Relaxed crystal structures

HfMnSi2 (P1), no spin, relaxed in r2SCAN:
{"group": "P1", "cell": {"a": 8.878, "b": 9.678, "c": 7.829, "alpha": 89.99, "beta": 90.21, "gamma": 89.84}, "sites": [["Hf", "1a", 0.169, 0.1805, 0], ["Hf", "1a", 0.8285, 0.8209, 0.0023], ["Hf", "1a", 0.3247, 0.6791, 0.0004], ["Hf", "1a", 0.6644, 0.32, -0.0004], ["Hf", "1a", 0.1694, 0.4554, 0.2508], ["Hf", "1a", 0.8206, 0.5467, 0.2407], ["Hf", "1a", 0.3203, 0.9511, 0.2475], ["Hf", "1a", 0.6739, 0.0479, 0.2469], ["Hf", "1a", 0.1687, 0.4505, 0.7474], ["Hf", "1a", 0.8157, 0.5437, 0.7591], ["Hf", "1a", 0.3257, 0.9524, 0.7509], ["Hf", "1a", 0.6771, 0.0471, 0.7529], ["Mn", "1a", 0.0053, -0.0175, 0.2441], ["Mn", "1a", -0.0063, 0.0047, 0.7554], ["Mn", "1a", 0.496, 0.4984, 0.2444], ["Mn", "1a", 0.4942, 0.4991, 0.7549], ["Mn", "1a", -0.0138, 0.6419, 0.5078], ["Mn", "1a", 0.9101, 0.2525, 0.2512], ["Mn", "1a", 0.4116, 0.2401, 0.2469], ["Mn", "1a", 0.5835, 0.7573, 0.2481], ["Mn", "1a", 0.0826, 0.745, 0.7544], ["Mn", "1a", 0.9106, 0.2557, 0.7507], ["Mn", "1a", 0.4132, 0.2413, 0.7518], ["Mn", "1a", 0.5798, 0.7563, 0.7515], ["Si", "1a", 0.0782, 0.74, 0.2565], ["Si", "1a", 0.0313, 0.6148, -0.0062], ["Si", "1a", 0.959, 0.3756, 0.0024], ["Si", "1a", 0.4597, 0.1174, 0.0002], ["Si", "1a", 0.5351, 0.8791, -0.0002], ["Si", "1a", 0.1203, 0.9027, -0.0094], ["Si", "1a", 0.8764, 0.1045, 0.0049], ["Si", "1a", 0.3715, 0.3946, -0.0001], ["Si", "1a", 0.6138, 0.6052, 0.0009], ["Si", "1a", 0.9538, 0.3902, 0.499], ["Si", "1a", 0.4563, 0.1238, 0.4989], ["Si", "1a", 0.5476, 0.8755, 0.5003], ["Si", "1a", 0.0998, 0.9011, 0.5132], ["Si", "1a", 0.8975, 0.0997, 0.4948], ["Si", "1a", 0.3826, 0.3915, 0.4988], ["Si", "1a", 0.5959, 0.6018, 0.5005], ["Si", "1a", 0.1568, 0.1818, 0.3477], ["Si", "1a", 0.825, 0.8134, 0.3541], ["Si", "1a", 0.3482, 0.68, 0.3527], ["Si", "1a", 0.6595, 0.3196, 0.3487], ["Si", "1a", 0.1616, 0.1803, 0.6488], ["Si", "1a", 0.8353, 0.814, 0.66], ["Si", "1a", 0.3269, 0.6785, 0.6493], ["Si", "1a", 0.6586, 0.3178, 0.65]]}

HfMnSi2 (Pbam), no spin, relaxed in r2SCAN:
{"group": "Pbam", "cell": {"a": 8.873, "b": 9.697, "c": 7.802}, "sites": [["Hf", "4g", 0.1703, 0.1794, 0], ["Hf", "8i", 0.1759, 0.4517, 0.2473], ["Mn", "4e", 0, 0, 0.2443], ["Mn", "8i", 0.0859, 0.7427, 0.2479], ["Si", "4g", 0.0364, 0.6198, 0], ["Si", "4g", 0.1224, 0.8957, 0], ["Si", "4h", 0.0407, 0.6255, 0.5], ["Si", "4h", 0.1052, 0.8983, 0.5], ["Si", "8i", 0.1623, 0.18, 0.3494]]}

ScMnSi2 (Pbam), relaxed in r2SCAN:
{"group": "Pbam", "cell": {"a": 9.161, "b": 9.865, "c": 7.885}, "sites": [["Sc", "4g", 0.1657, 0.1772, 0], ["Sc", "8i", 0.174, 0.4514, 0.2466], ["Mn", "4e", 0, 0, 0.2411], ["Mn", "8i", 0.0832, 0.7471, 0.2529], ["Si", "4g", 0.0397, 0.6186, 0], ["Si", "4g", 0.1278, 0.8892, 0], ["Si", "4h", 0.0402, 0.6165, 0.5], ["Si", "4h", 0.1023, 0.9035, 0.5], ["Si", "8i", 0.1624, 0.1785, 0.3493]]}

ZrMnGe2 (Pbam), no spin, relaxed in r2SCAN:
{"group": "Pbam", "cell": {"a": 9.179, "b": 10.082, "c": 8.003}, "sites": [["Zr", "4g", 0.1674, 0.1796, 0], ["Zr", "8i", 0.1756, 0.4508, 0.2466], ["Mn", "4e", 0, 0, 0.2456], ["Mn", "8i", 0.0862, 0.7475, 0.2489], ["Ge", "4g", 0.0385, 0.6203, 0], ["Ge", "4g", 0.1267, 0.8983, 0], ["Ge", "4h", 0.0408, 0.6239, 0.5], ["Ge", "4h", 0.1196, 0.9023, 0.5], ["Ge", "8i", 0.1635, 0.1801, 0.3442]]}

ZrMnGe2 (P1), no spin, relaxed in r2SCAN:
{"group": "P1", "cell": {"a": 9.199, "b": 10.052, "c": 8.048, "alpha": 89.98, "beta": 90.33, "gamma": 90.09}, "sites": [["Zr", "1a", 0.1674, 0.1796, 0], ["Zr", "1a", 0.8314, 0.8199, 0.0038], ["Zr", "1a", 0.3319, 0.6762, -0.0019], ["Zr", "1a", 0.6617, 0.3185, -0.0015], ["Zr", "1a", 0.1717, 0.452, 0.25], ["Zr", "1a", 0.8215, 0.5458, 0.2407], ["Zr", "1a", 0.3183, 0.9493, 0.246], ["Zr", "1a", 0.6729, 0.0471, 0.246], ["Zr", "1a", 0.1695, 0.4484, 0.747], ["Zr", "1a", 0.8163, 0.5425, 0.7594], ["Zr", "1a", 0.3293, 0.9506, 0.7504], ["Zr", "1a", 0.6798, 0.0469, 0.7546], ["Mn", "1a", 0.0122, -0.0225, 0.2434], ["Mn", "1a", -0.0122, 0.0065, 0.7548], ["Mn", "1a", 0.4978, 0.4941, 0.2447], ["Mn", "1a", 0.4951, 0.4977, 0.7542], ["Mn", "1a", -0.0226, 0.6444, 0.5174], ["Mn", "1a", 0.9127, 0.2511, 0.2533], ["Mn", "1a", 0.4124, 0.2435, 0.248], ["Mn", "1a", 0.5832, 0.7513, 0.2488], ["Mn", "1a", 0.0799, 0.7432, 0.7449], ["Mn", "1a", 0.9129, 0.2527, 0.749], ["Mn", "1a", 0.4148, 0.244, 0.751], ["Mn", "1a", 0.5781, 0.7493, 0.7492], ["Ge", "1a", 0.0791, 0.734, 0.2658], ["Ge", "1a", 0.0351, 0.6147, -0.0105], ["Ge", "1a", 0.958, 0.3744, 0.0021], ["Ge", "1a", 0.4584, 0.1161, 0.0007], ["Ge", "1a", 0.5384, 0.8774, -0.0008], ["Ge", "1a", 0.1246, 0.9033, -0.0181], ["Ge", "1a", 0.8731, 0.1018, 0.0088], ["Ge", "1a", 0.3675, 0.395, -0.0013], ["Ge", "1a", 0.6197, 0.6007, 0.0014], ["Ge", "1a", 0.9591, 0.3977, 0.5001], ["Ge", "1a", 0.4566, 0.1209, 0.4985], ["Ge", "1a", 0.545, 0.8765, 0.5003], ["Ge", "1a", 0.1117, 0.9097, 0.518], ["Ge", "1a", 0.8839, 0.0981, 0.4923], ["Ge", "1a", 0.3714, 0.3934, 0.4998], ["Ge", "1a", 0.6127, 0.5958, 0.4998], ["Ge", "1a", 0.1586, 0.1796, 0.3425], ["Ge", "1a", 0.8216, 0.8141, 0.3502], ["Ge", "1a", 0.3509, 0.6751, 0.3473], ["Ge", "1a", 0.6632, 0.3176, 0.3436], ["Ge", "1a", 0.163, 0.179, 0.655], ["Ge", "1a", 0.8312, 0.8139, 0.6668], ["Ge", "1a", 0.3247, 0.6761, 0.653], ["Ge", "1a", 0.6617, 0.3154, 0.6547]]}
